Relaxed surfaces of LaCuS2 (P21/c)

Miller indices refer to the conventional cell with roughly a = 6.6 Å, b = 7.3 Å, c = 6.9 Å, beta = 98.7°. A slab's termination, or an adsorbate's site, needn't be the most stable one. Unless it was free, the lattice is the bulk crystal's, which may come from another functional.

A (11-1) slab (12 Cu, 12 La and 24 S atoms), relaxed in r2SCAN:
48
Lattice="8.8864 0 0 -4.2041 8.9201 0 0 0 27.5894" pbc="T T F"
S 0.489 6.03 7.953
S 4.163 4.84 8.211
La -2.244 5.914 8.833
S 7.184 2.986 8.855
Cu 0.253 4.052 8.925
S -1.747 8.888 8.859
Cu 0.237 7.905 9.143
La 4.382 2.262 9.36
La -0.056 0.956 9.929
La 2.402 5.974 10.122
S 1.799 3.147 10.231
S 1.732 8.88 10.464
S 4.916 7.156 10.951
Cu 7.099 3.501 11.137
Cu -1.653 7.954 11.082
S -0.796 5.728 11.4
S 4.885 3.243 12.002
Cu 5.927 5.49 12.271
Cu 4.909 0.865 12.39
S -0.594 1.976 12.465
S 2.641 0.27 13.004
La 2.001 3.106 13.117
S 2.487 5.91 13.167
La 4.29 8.173 13.622
La -0.086 6.882 13.967
S 5.921 0.225 14.423
La 6.407 3.03 14.472
S 5.767 5.865 14.585
S 0.116 4.159 15.125
Cu 3.499 5.27 15.199
Cu 2.481 0.645 15.318
S 3.523 2.892 15.587
S 0.318 0.407 16.189
Cu 1.309 2.634 16.452
Cu -3.029 7.102 16.508
S -0.712 7.899 16.639
S 2.472 6.176 17.125
S 6.609 2.988 17.359
La 6.006 0.161 17.467
La -0.422 5.179 17.661
La 4.026 3.873 18.23
Cu 3.968 7.15 18.447
Cu -0.731 2.083 18.664
S 1.225 3.149 18.734
S 5.951 6.167 18.73
La 1.766 0.222 18.757
S 4.246 1.295 19.378
S 7.919 0.105 19.636

A (102) slab (16 Cu, 16 La and 32 S atoms), relaxed in r2SCAN:
64
Lattice="7.312 0 0 0 15.7737 0 0 0 26.1561" pbc="T T F"
S 5.459 6.226 8.367
S 5.509 14.113 8.367
La 4.18 0.834 8.501
S 6.534 2.46 8.471
La 6.788 8.721 8.501
S 4.434 10.346 8.471
S 1.928 7.378 8.791
S 1.728 15.264 8.791
Cu 4.883 4.062 9.013
Cu 6.085 11.949 9.013
S 2.786 3.231 9.213
S 0.87 11.118 9.213
La 0.48 4.95 9.409
La 3.176 12.837 9.409
Cu 1.153 1.581 9.585
Cu 2.503 9.468 9.585
Cu 6.215 2.147 10.771
La 3.988 6.821 10.845
Cu 4.753 10.034 10.771
La 6.981 14.708 10.845
S 4.55 0.541 11.305
S 6.418 8.428 11.305
S 5.648 4.384 11.377
S 5.32 12.271 11.377
S 1.685 5.475 11.912
S 1.971 13.362 11.912
S 0.863 1.337 12.03
S 2.793 9.224 12.03
La 3.239 2.996 12.217
La 0.417 10.883 12.217
Cu 1.173 7.641 12.525
Cu 2.483 15.528 12.525
Cu 4.829 0.246 13.631
Cu 6.139 8.133 13.631
La 6.895 4.891 13.939
La 4.073 12.778 13.939
S 4.519 6.55 14.126
S 6.449 14.437 14.126
S 5.341 2.412 14.244
S 5.627 10.299 14.244
S 1.992 3.502 14.779
S 1.664 11.389 14.779
S 0.894 7.346 14.851
S 2.762 15.233 14.851
La 0.331 1.066 15.311
La 3.325 8.953 15.311
Cu 2.559 5.74 15.385
Cu 1.097 13.627 15.385
Cu 4.809 6.306 16.571
Cu 6.159 14.192 16.571
La 4.137 2.937 16.748
La 6.832 10.824 16.748
S 6.442 4.656 16.943
S 4.526 12.543 16.943
Cu 1.227 3.824 17.143
Cu 2.429 11.711 17.143
S 5.584 0.509 17.365
S 5.384 8.396 17.365
S 2.878 5.427 17.686
La 0.524 7.052 17.655
S 0.778 13.314 17.686
La 3.132 14.939 17.655
S 1.803 1.66 17.789
S 1.853 9.547 17.789

A (011) slab (12 Cu, 12 La and 24 S atoms), relaxed in r2SCAN:
48
Lattice="6.6165 0 0 -0.97 10.0275 0 0 0 29.533" pbc="T T F"
S 1.118 0.037 8.064
S 4.307 1.82 8.157
S 2.781 6.778 8.341
Cu -0.115 1.882 8.455
La 4.749 4.606 8.637
Cu 0.985 8.23 9.086
La 4.313 9.123 9.061
S 0.748 3.767 9.303
S 5.874 7.032 10.334
La 2.347 1.513 10.357
La 1.871 5.954 11.016
S 3.944 3.836 11.117
S 2.198 8.875 11.113
Cu 6.209 3.319 11.248
S 6.305 0.763 11.495
Cu -0.057 8.828 11.794
Cu 5.676 6.596 12.735
S 0.292 4.599 13.09
Cu 0.465 2.056 13.32
S 2.707 1.467 13.381
S 3.438 6.46 13.382
La 3.779 9.377 13.517
La 4.284 3.791 14.064
S -0.203 8.351 14.234
S 5.849 1.677 15.299
La 1.362 6.236 15.469
La 1.867 0.651 16.016
S 2.209 3.568 16.151
Cu 5.182 7.971 16.213
S 2.939 8.561 16.152
S 5.354 5.428 16.443
Cu -0.029 3.432 16.798
Cu 5.703 1.199 17.739
S -0.658 9.265 18.038
Cu -0.562 6.708 18.285
S 3.448 1.152 18.42
S 1.703 6.191 18.416
La 3.775 4.073 18.517
S -0.227 2.995 19.199
La 3.299 8.514 19.176
S 4.899 6.261 20.23
Cu 4.662 1.798 20.447
La 1.334 0.905 20.472
La 0.897 5.421 20.896
Cu 5.761 8.145 21.078
S 2.865 3.249 21.192
S 1.339 8.207 21.376
S 4.528 9.99 21.469

A (001) slab (8 Cu, 8 La and 16 S atoms), relaxed in r2SCAN:
32
Lattice="6.6165 0 0 0 7.312 0 0 0 29.3418" pbc="T T F"
S 3.137 1.53 7.898
La 2.384 3.88 9.165
Cu 1.431 1.047 9.319
S 6.407 2.848 9.467
S 0.709 6.291 9.683
La 4.852 0.525 9.884
Cu 6.153 4.754 10.931
S 3.922 5.336 11.077
S 2.723 2.013 11.306
Cu 0.442 2.451 11.651
La 1.844 6.871 12.55
S 5.836 0.838 12.794
S 0.284 4.521 13.189
La 4.299 3.286 13.328
Cu 5.672 6.156 14.325
S 3.426 5.669 14.636
S 2.22 1.643 14.706
Cu 6.591 1.156 15.017
La 1.348 4.026 16.014
S 5.362 2.791 16.153
S 6.427 6.474 16.548
La 3.802 0.441 16.791
Cu 5.204 4.861 17.691
S 2.923 5.299 18.035
S 1.724 1.976 18.265
Cu 6.11 2.558 18.411
La 0.794 6.787 19.458
S 4.937 1.021 19.658
S 5.856 4.464 19.874
Cu 4.215 6.265 20.023
La 3.262 3.432 20.177
S 2.51 5.782 21.444
